Relaxed structures from a DFT study of interstitial H near the interface of amorphous Al2O3 on amorphous In3GaZn2O8

They can include metastable forms and reference structures, such as a clean host or a free molecule. Learned potentials proposed many of the starting structures, and made any amorphous part.

A periodic cell (Al52Ga10HIn30O158Zn20, charge -1), relaxed in r2SCAN:
271
Lattice="11 0 0 0 11 0 0 0 26.1985" pbc="T T T"
O 7.534 9.467 0.239
O 0.333 10.066 0.2
In 8.24 3.514 0.38
In 2.549 3.744 0.635
O 5.542 7.16 0.624
Zn 6.928 0.231 0.806
Zn 3.59 0.338 0.768
O 9.218 5.18 1.006
Ga 5.728 5.266 1.042
O 5.963 3.186 1.14
In 3.465 7.454 1.098
In 9.39 9.105 1.08
O 1.311 7.728 1.15
O 3.849 5.217 1.41
In 0.085 6.024 1.417
Zn 0.042 2.414 1.619
O 9.173 2.243 1.703
O 3.269 9.673 1.733
O 3.284 2.036 1.903
Zn 1.333 9.717 1.954
O 1.033 3.974 2.263
O 5.846 0.109 2.42
O 9.444 7.487 2.407
O 0.861 0.789 2.56
O 8.853 10.52 2.565
O 6.522 5.632 2.748
Zn 8.455 5.721 2.719
In 5.328 2.117 2.789
O 3.929 7.264 3.159
Zn 4.131 5.19 3.418
Ga 10.323 0.087 3.512
Ga 2.335 1.547 3.469
Zn 8.866 2.733 3.53
O 0.572 6.51 3.607
O 0.245 9.437 3.627
In 4.28 9.457 3.568
O 7.159 1.97 3.927
O 9.443 4.507 4.014
Ga 10.192 7.73 4.122
O 4.716 3.525 4.19
O 6.155 8.925 4.193
In 7.265 10.706 4.15
O 3.554 0.381 4.261
In 0.652 4.435 4.314
Zn 2.311 7.123 4.296
O 10.044 1.508 4.593
In 6.424 6.89 4.576
O 2.663 5.289 4.818
O 1.773 2.582 4.885
O 8.541 7.138 5.01
O 2.942 8.726 5.215
Zn 1.174 9.492 5.384
In 6.314 2.881 5.625
O 8.855 10.17 5.561
O 6.857 4.999 5.669
O 10.847 8.097 5.893
Zn 4.302 0.517 6.042
O 6.338 0.499 5.968
In 8.966 4.984 6.073
In 3.138 3.913 6.216
O 0.124 4.861 6.298
O 5.15 6.932 6.26
In 9.187 1.047 6.475
Zn 1.189 1.602 6.534
O 4.511 2.39 6.607
O 8.139 2.948 6.725
In 8.887 8.417 6.859
O 1.151 10.67 6.863
Zn 0.391 6.578 7.082
In 3.89 8.271 7.125
Zn 5.874 5.489 7.314
O 10.618 2.048 7.495
O 4.293 10.317 7.59
O 2.131 2.845 7.746
O 9.367 6.425 7.651
O 1.786 7.771 7.866
O 7.169 8.753 7.986
In 6.428 10.775 7.989
O 4.173 4.731 8.064
Ga 0.94 9.478 8.227
O 8.374 0.55 8.369
In 4.006 2.553 8.713
In 7.805 2.775 8.844
O 10.183 9.149 8.784
O 5.963 1.734 8.894
O 6.854 4.795 8.871
In 0.385 3.034 9.119
O 4.35 8.054 9.216
Zn 8.633 5.605 9.263
O 9.453 3.856 9.715
Zn 2.323 7.515 9.832
In 6.592 8.218 9.945
O 1.808 9.663 9.85
In 3.954 10.095 9.888
O 3.285 1.069 9.99
In 4.822 5.228 10.037
In 9.28 0.066 10.168
O 6.079 10.256 10.155
O 10.873 1.33 10.348
Ga 10.185 8.045 10.343
O 1.852 3.749 10.398
O 8.544 7.197 10.411
O 0.565 6.905 10.61
Zn 1.522 0.461 10.665
O 4.644 3.267 10.722
Zn 5.968 1.609 10.903
O 7.97 1.66 10.86
O 6.07 6.523 11.024
O 3.231 6.314 11.068
O 9.848 9.509 11.509
Ga 3.021 2.792 11.6
In 9.228 2.928 11.887
In 1.441 5.318 11.862
O 3.748 9.501 12.011
Zn 7.831 6.356 12.126
O 2.126 1.315 12.319
O 10.861 3.967 12.435
In 4.546 7.382 12.415
O 7.959 4.507 12.63
O 6.29 8.607 12.584
O 5.324 1.224 12.671
Zn 5.5 10.338 12.763
O 2.895 4.092 12.897
O 10.037 1.356 13.271
Ga 9.886 8.945 13.288
H 5.32 6.01 13.409
O 8.678 7.535 13.485
Ga 0.849 1.46 13.594
In 2.44 9.488 13.628
O 0.588 8.404 13.725
Zn 4.2 4.876 13.972
O 0.861 5.683 13.993
O 3.244 7.58 14.026
Ga 5.913 1.976 14.221
Al 10.956 4.22 14.164
Al 7.543 4.164 14.319
O 7.743 2.345 14.431
O 5.735 3.793 14.361
In 7.096 8.474 14.541
O 1.311 10.963 14.569
O 6.31 10.422 14.664
O 0.908 2.873 14.759
O 9.379 9.904 14.812
Al 0.769 7.107 14.93
O 9.447 4.457 15.081
In 9.179 1.044 15.211
O 7.285 5.666 15.385
O 10.208 7.244 15.847
Al 3.595 7.639 15.848
O 3.058 9.408 15.757
O 5.241 1.53 15.944
O 4.029 5.76 15.868
O 5.598 7.674 15.919
Al 8.966 5.968 15.972
O 1.897 6.87 16.24
Al 6.138 0.03 16.289
Al 9.743 8.938 16.294
Al 1.791 10.523 16.259
O 2.949 3.484 16.387
Al 5.741 5.836 16.372
Al 1.24 2.646 16.518
O 8.062 8.429 16.608
O 10.38 2.031 16.711
Al 2.416 5.172 16.653
O 7.823 0.365 16.785
O 2.024 1.119 16.898
Al 4.515 2.862 16.924
O 0.259 9.716 16.932
O 0.597 4.305 17.057
O 5.697 4.181 17.24
Al 9.77 3.584 17.358
O 5.486 9.831 17.402
Al 6.516 8.26 17.474
O 8.876 5.173 17.563
O 8.015 2.887 17.789
O 3.833 7.75 17.859
O 6.585 6.411 17.959
Al 7.238 4.455 18.099
Al 7.898 1.232 18.318
Al 4.057 9.405 18.328
O 2.562 10.261 18.263
O 4.198 2.015 18.44
O 2.524 5.308 18.428
Al 2.535 1.145 18.703
Al 0.804 9.628 18.672
O 1.408 2.572 18.823
Al 2.668 6.964 18.924
Al 1.075 4.382 19.033
O 6.455 0.62 19.162
O 10.162 3.496 19.175
O 1.292 8.008 19.161
O 6.801 8.557 19.238
O 10.115 9.101 19.273
O 9.289 0.903 19.369
Al 10.854 1.864 19.529
O 0.015 5.763 19.451
O 0.727 0.205 19.575
Al 7.179 6.825 19.677
O 7.458 4.751 19.862
Al 9.403 5.045 19.927
Al 10.627 7.449 19.903
Al 5.052 1.567 19.951
O 8.888 6.817 20.033
O 4.506 9.387 20.134
Al 6.354 10.02 20.263
Al 9.453 10.373 20.258
O 3.319 0.916 20.41
O 3.39 6.807 20.533
O 1.806 4.329 20.889
O 5.895 6.42 20.863
O 5.875 2.861 20.958
O 7.94 10.223 21.064
O 0.397 1.915 21.282
Al 6.104 4.665 21.297
Al 4.786 7.797 21.277
O 5.54 0.39 21.381
Al 0.912 0.202 21.456
Al 3.762 10.512 21.47
O 9.793 4.649 21.623
Al 2.905 5.516 21.622
O 0.109 7.448 21.621
O 2.047 9.843 21.554
O 10.371 10.416 21.748
O 6.125 8.804 21.978
Al 1.341 3.112 22.071
O 4.326 4.599 22.199
Al 6.463 1.708 22.282
Al 1.664 8.164 22.381
Al 0.072 5.765 22.509
O 3.586 8.271 22.58
Al 7.52 9.58 22.646
O 8.129 2.284 22.679
O 7.144 4.857 22.818
O 1.849 6.314 22.794
O 2.728 2.42 22.998
Al 8.776 4.076 22.954
O 0.607 4.054 23.323
O 3.948 10.919 23.291
O 0.977 0.422 23.445
Al 10.411 9.998 23.437
Al 4.105 3.415 23.501
O 8.936 8.901 23.475
O 7.005 0.085 23.576
O 5.55 2.397 23.678
O 9.799 5.896 23.775
Al 2.616 0.866 23.875
O 0.705 8.806 23.86
O 4.955 6.423 24.105
Al 8.477 1.464 24.244
Al 6.509 5.755 24.227
Al 4.096 7.896 24.206
Al 5.377 10.791 24.343
Al 9.205 7.38 24.419
O 9.789 0.314 24.574
O 9.301 3.362 24.587
O 7.508 7.107 24.84
O 5.338 9.089 24.817
Al 0.029 3.857 24.952
O 3.973 3.392 25.288
O 2.774 8.042 25.345
Al 0.497 0.61 25.354
O 2.32 0.631 25.556
O 7.422 1.778 25.65
Al 5.648 2.582 25.584
O 6.56 4.599 25.569
Al 0.979 8.405 25.621
O 5.153 0.758 25.821
O 10.219 7.771 25.803
Al 6.505 8.205 25.823
O 0.417 2.335 25.852
O 0.986 4.953 25.961

A periodic cell (Al52Ga10HIn30O158Zn20, charge -1), relaxed in r2SCAN:
271
Lattice="11 0 0 0 11 0 0 0 26.1985" pbc="T T T"
O 7.543 9.488 0.239
O 0.339 10.08 0.2
In 8.231 3.54 0.387
O 5.529 7.167 0.623
In 2.541 3.72 0.659
Zn 3.618 0.335 0.78
Zn 6.994 0.27 0.831
O 9.233 5.188 0.998
Ga 5.708 5.269 1.048
In 3.447 7.45 1.097
In 9.4 9.119 1.077
O 5.957 3.194 1.152
O 1.301 7.74 1.154
O 3.834 5.209 1.423
In 0.093 6.023 1.42
O 9.143 2.244 1.696
Zn 0.02 2.364 1.655
O 3.255 9.675 1.734
O 3.271 2.022 1.926
Zn 1.317 9.746 1.97
O 1.012 3.936 2.274
O 5.863 0.146 2.405
O 9.424 7.49 2.383
O 8.834 10.543 2.548
O 0.83 0.756 2.621
O 6.53 5.63 2.73
Zn 8.462 5.716 2.71
In 5.31 2.136 2.81
O 3.894 7.249 3.152
Zn 4.071 5.189 3.441
Ga 2.325 1.514 3.492
Zn 8.827 2.734 3.517
Ga 10.257 0.047 3.61
O 0.538 6.474 3.592
O 0.206 9.407 3.621
In 4.238 9.43 3.574
O 7.124 1.995 3.972
O 9.403 4.501 4.025
Ga 10.171 7.707 4.094
In 7.237 10.712 4.132
O 4.687 3.542 4.222
O 6.131 8.934 4.171
O 3.597 0.378 4.256
In 0.611 4.39 4.323
Zn 2.273 7.089 4.294
In 6.402 6.891 4.51
O 10.004 1.546 4.606
O 2.592 5.25 4.833
O 1.756 2.541 4.908
O 8.511 7.132 4.975
O 2.852 8.732 5.167
Zn 1.098 9.486 5.392
O 8.926 10.188 5.459
In 6.285 2.9 5.67
O 6.836 5.012 5.674
O 10.814 8.052 5.879
Zn 4.369 0.451 6.034
O 6.421 0.473 6.017
O 4.93 6.873 6.012
In 8.928 4.971 6.093
In 3.126 3.857 6.214
O 0.073 4.813 6.303
In 9.093 1.06 6.467
Zn 1.141 1.571 6.555
O 4.495 2.31 6.599
In 8.876 8.395 6.791
O 8.047 2.976 6.864
O 1.092 10.636 6.887
In 3.795 8.206 7.047
Zn 0.342 6.526 7.087
Zn 5.74 5.601 7.195
O 10.553 2.041 7.478
O 4.303 10.211 7.542
O 9.347 6.406 7.665
O 2.109 2.806 7.762
O 1.717 7.726 7.843
O 7.133 8.717 7.813
O 4.226 4.617 8.032
In 6.431 10.69 8.045
Ga 0.878 9.431 8.238
O 8.389 0.483 8.403
In 4.009 2.447 8.698
O 10.127 9.116 8.832
O 6.614 5.839 8.861
O 5.921 1.552 8.974
In 7.839 2.575 8.965
In 0.352 3.013 9.099
O 4.285 7.885 9.113
Zn 8.573 5.539 9.261
O 9.438 3.843 9.721
In 6.541 7.84 9.663
Zn 2.251 7.469 9.812
O 1.784 9.574 9.836
In 3.935 9.99 9.778
O 3.245 0.941 9.896
In 4.774 5.271 10.03
H 6.87 3.633 10.194
O 6.056 9.877 10.171
In 9.341 10.971 10.203
O 10.905 1.282 10.322
O 1.732 3.793 10.421
Ga 10.122 7.984 10.377
O 8.502 7.123 10.481
O 0.51 6.86 10.617
Zn 1.545 0.403 10.65
O 4.474 3.289 10.676
O 8.065 1.481 10.997
Zn 6.059 2.091 11.012
O 3.176 6.322 11.081
O 5.969 6.429 11.351
Ga 2.894 2.848 11.584
O 9.901 9.441 11.57
In 9.22 2.908 11.945
In 1.37 5.353 11.898
O 3.708 9.479 11.928
Zn 7.814 6.383 12.237
Zn 5.671 10.33 12.212
O 2.123 1.324 12.3
In 4.497 7.47 12.361
O 10.817 3.983 12.525
O 5.465 1.165 12.582
O 7.979 4.507 12.739
O 6.202 8.631 12.821
O 2.848 4.136 12.885
Ga 9.938 8.906 13.345
O 10.071 1.373 13.36
Ga 0.886 1.447 13.624
O 8.67 7.556 13.59
In 2.519 9.477 13.64
O 0.653 8.396 13.793
O 3.372 7.54 14.034
O 0.871 5.686 14.057
O 5.589 3.608 14.247
Ga 5.994 1.683 14.262
Al 7.308 4.086 14.297
Al 10.997 4.201 14.25
Zn 3.829 4.312 14.431
O 7.744 2.36 14.523
In 7.147 8.708 14.617
O 1.401 10.961 14.579
O 1.008 2.867 14.787
O 6.481 10.71 14.767
O 9.416 9.906 14.851
Al 0.772 7.104 15.004
In 9.207 1.06 15.276
O 9.628 4.409 15.359
O 7.277 5.548 15.403
O 3.118 9.394 15.75
O 4.075 5.764 15.887
O 10.217 7.253 15.909
Al 3.667 7.64 15.856
O 5.655 7.688 15.942
Al 8.965 5.963 15.989
O 5.303 1.554 16.071
O 3.059 3.525 16.311
O 1.954 6.897 16.266
Al 9.781 8.96 16.348
Al 1.87 10.529 16.274
Al 5.773 5.865 16.419
Al 6.245 0.106 16.459
Al 1.28 2.639 16.559
O 8.084 8.48 16.645
Al 2.429 5.204 16.715
O 10.459 2.054 16.759
O 7.952 0.369 16.911
O 2.117 1.137 16.903
O 0.318 9.736 16.94
Al 4.58 2.875 17.001
O 0.733 4.341 17.065
Al 9.814 3.668 17.255
O 5.729 4.21 17.282
O 5.53 9.836 17.433
Al 6.548 8.269 17.51
O 8.9 5.247 17.631
O 8.066 2.932 17.782
O 3.884 7.754 17.884
O 6.618 6.437 17.985
Al 7.282 4.484 18.127
O 2.613 10.268 18.255
Al 7.962 1.308 18.393
Al 4.1 9.408 18.354
O 4.202 2.076 18.509
O 2.594 5.32 18.474
Al 2.561 1.149 18.738
Al 0.85 9.656 18.68
O 1.463 2.602 18.804
Al 2.71 6.987 18.956
O 10.228 3.548 19.126
Al 1.111 4.406 19.055
O 6.477 0.669 19.158
O 1.335 8.04 19.175
O 6.832 8.574 19.27
O 10.154 9.142 19.274
O 9.334 0.96 19.439
O 0.068 5.809 19.445
Al 10.896 1.911 19.507
O 0.791 0.249 19.553
Al 7.215 6.843 19.712
O 7.486 4.777 19.886
Al 9.448 5.078 19.891
Al 10.663 7.483 19.91
Al 5.072 1.594 19.994
O 8.928 6.85 20.041
O 4.534 9.402 20.152
Al 6.378 10.04 20.284
Al 9.478 10.401 20.273
O 3.338 0.921 20.442
O 3.419 6.832 20.566
O 1.824 4.354 20.907
O 5.923 6.439 20.886
O 5.907 2.879 20.987
O 7.965 10.251 21.075
O 0.435 1.947 21.264
Al 6.132 4.681 21.319
Al 4.817 7.812 21.307
O 5.571 0.408 21.388
Al 0.951 0.237 21.454
Al 3.783 10.513 21.495
O 9.83 4.671 21.598
Al 2.928 5.536 21.644
O 0.134 7.478 21.629
O 2.063 9.858 21.552
O 10.411 10.444 21.745
O 6.152 8.829 21.993
Al 1.355 3.137 22.089
O 4.348 4.615 22.211
Al 6.496 1.721 22.316
Al 1.683 8.191 22.392
Al 0.087 5.79 22.503
O 3.608 8.312 22.595
O 8.159 2.32 22.69
Al 7.54 9.614 22.662
O 7.169 4.884 22.834
O 1.865 6.337 22.808
O 2.744 2.451 23.012
Al 8.817 4.136 22.959
O 0.607 4.073 23.339
O 3.97 10.946 23.302
O 1.005 0.456 23.441
Al 10.432 10.026 23.435
Al 4.123 3.439 23.52
O 8.957 8.928 23.474
O 7.01 0.112 23.576
O 5.567 2.422 23.694
O 9.777 5.912 23.743
Al 2.641 0.895 23.888
O 0.726 8.838 23.865
O 4.965 6.444 24.092
Al 6.517 5.776 24.239
Al 4.107 7.915 24.221
Al 8.531 1.534 24.261
Al 9.205 7.399 24.413
Al 5.395 10.807 24.36
O 9.815 0.346 24.57
O 9.323 3.38 24.598
O 7.513 7.131 24.849
O 5.343 9.106 24.833
Al 0.052 3.854 24.975
O 3.975 3.399 25.304
O 2.774 8.046 25.348
Al 0.521 0.619 25.36
O 2.339 0.639 25.566
O 7.438 1.8 25.649
Al 5.651 2.586 25.598
O 6.557 4.62 25.58
Al 0.982 8.42 25.626
O 5.165 0.774 25.829
O 10.227 7.784 25.788
Al 6.508 8.223 25.844
O 0.434 2.336 25.88
O 1.003 4.958 25.974

A periodic cell (Al52Ga10HIn30O158Zn20, charge +1), relaxed in HSE06:
271
Lattice="11 0 0 0 11 0 0 0 26.1985" pbc="T T T"
O 7.529 9.461 0.245
O 0.324 10.051 0.203
In 8.248 3.517 0.383
O 5.53 7.168 0.615
In 2.57 3.736 0.652
Zn 6.924 0.224 0.796
Zn 3.602 0.323 0.765
O 9.236 5.16 1.031
Ga 5.733 5.283 1.041
O 5.982 3.192 1.142
In 3.462 7.449 1.089
O 1.311 7.7 1.143
In 9.379 9.09 1.064
O 3.86 5.208 1.41
In 0.093 6.002 1.411
Zn 0.054 2.406 1.608
O 9.183 2.248 1.698
O 3.267 9.657 1.739
O 3.3 2.022 1.916
Zn 1.329 9.702 1.941
O 1.05 3.954 2.284
O 5.849 0.123 2.427
O 9.449 7.487 2.39
O 0.859 0.774 2.559
O 8.851 10.498 2.56
Zn 8.457 5.724 2.72
In 5.347 2.126 2.772
O 6.517 5.646 2.755
O 3.92 7.245 3.148
Zn 4.103 5.154 3.401
Ga 10.319 0.077 3.487
Ga 2.337 1.516 3.457
Zn 8.873 2.713 3.519
O 0.555 6.481 3.61
O 0.24 9.426 3.625
In 4.256 9.428 3.565
O 7.159 1.965 3.931
O 9.437 4.49 4.027
Ga 10.195 7.724 4.087
In 7.249 10.687 4.117
O 4.703 3.493 4.204
O 6.124 8.92 4.199
O 3.504 0.321 4.28
In 0.632 4.416 4.322
Zn 2.305 7.08 4.265
O 10.046 1.482 4.593
In 6.392 6.884 4.559
O 2.643 5.25 4.823
O 1.772 2.551 4.877
O 8.516 7.115 4.97
O 2.927 8.669 5.213
Zn 1.168 9.458 5.369
O 8.822 10.165 5.541
In 6.326 2.862 5.609
O 6.841 4.973 5.671
O 10.809 8.084 5.881
Zn 4.319 0.484 6.018
O 6.343 0.489 5.958
In 8.938 4.988 6.049
In 3.165 3.826 6.137
O 0.079 4.819 6.323
O 5.171 6.931 6.276
In 9.144 1.042 6.436
Zn 1.19 1.538 6.495
O 4.542 2.354 6.619
O 8.139 2.941 6.74
In 8.834 8.388 6.75
O 1.234 10.615 6.858
Zn 0.338 6.564 7.061
In 3.86 8.245 7.085
Zn 5.868 5.453 7.305
O 10.639 1.851 7.535
O 9.314 6.437 7.638
O 4.311 10.275 7.589
O 2.137 2.825 7.708
O 1.737 7.76 7.87
O 7.156 8.755 7.893
O 4.163 4.686 8.039
In 6.414 10.763 7.961
Ga 0.928 9.473 8.225
O 8.327 0.547 8.33
In 4.012 2.521 8.686
In 7.785 2.773 8.834
O 10.173 9.214 8.846
O 5.958 1.701 8.94
O 6.834 4.801 8.913
In 0.397 3.069 8.968
O 4.324 8.003 9.174
Zn 8.634 5.593 9.269
O 9.485 3.827 9.63
In 6.489 8.102 9.727
Zn 2.205 7.523 9.809
In 3.949 10.087 9.84
O 1.813 9.664 9.851
O 3.27 1.049 9.95
In 4.688 5.24 9.98
In 9.3 10.991 10.033
O 6.057 10.121 10.162
O 10.836 1.347 10.363
O 1.731 3.771 10.401
O 8.439 7.243 10.383
Ga 10.104 8.072 10.374
O 0.462 6.915 10.621
Zn 1.527 0.48 10.658
O 4.585 3.29 10.703
O 8.018 1.643 10.831
Zn 5.984 1.588 10.904
O 3.127 6.334 11.04
O 5.911 6.519 11.043
O 9.821 9.537 11.541
Ga 2.959 2.864 11.559
In 9.594 2.619 11.673
In 1.341 5.352 11.847
O 3.778 9.52 12.026
H 6.88 4.549 12.173
Zn 7.7 6.807 12.195
O 2.1 1.39 12.292
In 4.446 7.455 12.279
O 10.675 4.097 12.418
O 7.697 4.813 12.609
O 5.429 1.174 12.668
O 2.864 4.174 12.847
O 6.267 8.403 12.775
Zn 5.581 10.264 12.773
O 10.121 1.322 13.323
Ga 9.949 9.063 13.344
O 8.741 7.671 13.587
Ga 0.931 1.444 13.671
In 2.514 9.44 13.688
O 0.641 8.435 13.764
O 0.82 5.71 13.973
O 3.424 7.518 14.018
Al 10.892 4.256 14.138
Ga 5.935 2.034 14.185
O 5.686 3.878 14.191
Al 7.525 4.258 14.343
O 7.742 2.454 14.417
Zn 3.845 4.48 14.387
O 1.453 10.973 14.596
O 0.903 2.938 14.731
In 7.131 8.515 14.68
O 6.345 10.444 14.676
O 9.354 4.579 14.93
Al 0.729 7.112 14.95
O 9.451 9.988 14.886
In 9.146 1.111 15.224
O 7.245 5.734 15.396
O 3.091 9.372 15.752
O 5.255 1.588 15.904
O 4.051 5.771 15.926
O 10.205 7.275 15.89
Al 3.638 7.626 15.878
Al 8.951 6.007 15.963
O 5.614 7.694 15.996
O 1.915 6.872 16.198
Al 6.136 0.072 16.295
O 3.007 3.539 16.273
Al 9.782 8.982 16.349
Al 1.865 10.53 16.315
Al 5.753 5.876 16.445
Al 1.209 2.674 16.503
O 10.369 2.109 16.669
Al 2.365 5.201 16.715
O 8.086 8.489 16.665
O 7.809 0.442 16.783
O 2.033 1.173 16.895
Al 4.54 2.876 16.953
O 0.636 4.334 17.044
O 0.312 9.734 16.954
O 5.74 4.186 17.226
O 5.499 9.863 17.411
Al 9.772 3.585 17.459
O 8.886 5.159 17.511
Al 6.535 8.291 17.531
O 8.039 2.901 17.865
O 3.837 7.761 17.883
O 6.62 6.417 17.997
Al 7.263 4.476 18.131
O 2.592 10.287 18.211
Al 7.904 1.241 18.358
O 4.204 2.046 18.447
Al 4.081 9.418 18.352
O 2.532 5.322 18.463
Al 2.535 1.166 18.724
Al 0.833 9.644 18.694
O 1.417 2.603 18.828
Al 2.696 6.979 18.975
Al 1.098 4.396 19.116
O 6.46 0.63 19.175
O 10.194 3.514 19.223
O 1.321 8.025 19.181
O 6.801 8.562 19.275
O 10.145 9.117 19.275
O 9.33 0.9 19.358
O 0.021 5.778 19.457
O 0.788 0.231 19.576
Al 10.884 1.87 19.569
Al 7.199 6.831 19.724
O 7.494 4.782 19.884
Al 10.652 7.465 19.923
Al 5.067 1.58 19.97
Al 9.421 5.073 19.989
O 8.912 6.841 20.05
O 4.507 9.399 20.143
Al 6.355 10.029 20.305
Al 9.465 10.376 20.267
O 3.346 0.921 20.398
O 3.418 6.803 20.566
O 1.819 4.344 20.921
O 5.913 6.426 20.897
O 5.894 2.877 20.968
O 7.955 10.244 21.069
O 0.427 1.923 21.298
Al 6.11 4.671 21.342
Al 4.804 7.804 21.307
O 5.552 0.411 21.391
Al 0.933 0.21 21.487
Al 3.775 10.525 21.481
O 0.136 7.45 21.633
O 2.064 9.854 21.557
O 9.824 4.656 21.653
Al 2.924 5.528 21.669
O 10.391 10.421 21.744
O 6.137 8.838 21.967
Al 1.353 3.123 22.104
O 4.337 4.596 22.228
Al 6.485 1.723 22.302
Al 1.679 8.178 22.399
Al 0.091 5.778 22.543
O 3.596 8.288 22.59
O 8.144 2.312 22.698
Al 7.531 9.604 22.655
O 7.158 4.87 22.843
O 1.862 6.329 22.822
O 2.736 2.427 23.018
Al 8.8 4.117 22.996
O 0.622 4.07 23.348
O 3.959 10.937 23.29
O 0.992 0.428 23.44
Al 10.412 9.998 23.435
Al 4.117 3.409 23.525
O 8.941 8.907 23.467
O 7.013 0.101 23.572
O 5.56 2.398 23.692
O 9.78 5.899 23.771
Al 2.626 0.868 23.885
O 0.711 8.817 23.864
O 4.968 6.449 24.095
Al 6.511 5.77 24.244
Al 4.099 7.913 24.217
Al 8.505 1.493 24.254
Al 5.388 10.81 24.337
Al 9.201 7.388 24.415
O 9.802 0.319 24.563
O 9.325 3.364 24.609
O 7.509 7.123 24.842
O 5.341 9.108 24.813
Al 0.056 3.825 24.972
O 3.985 3.381 25.306
Al 0.507 0.587 25.352
O 2.775 8.044 25.351
O 2.325 0.596 25.556
O 7.434 1.79 25.649
Al 5.662 2.577 25.593
O 6.571 4.623 25.59
Al 0.976 8.401 25.622
O 5.168 0.757 25.826
O 10.219 7.772 25.791
Al 6.497 8.212 25.817
O 0.438 2.305 25.853
O 1.001 4.915 25.988
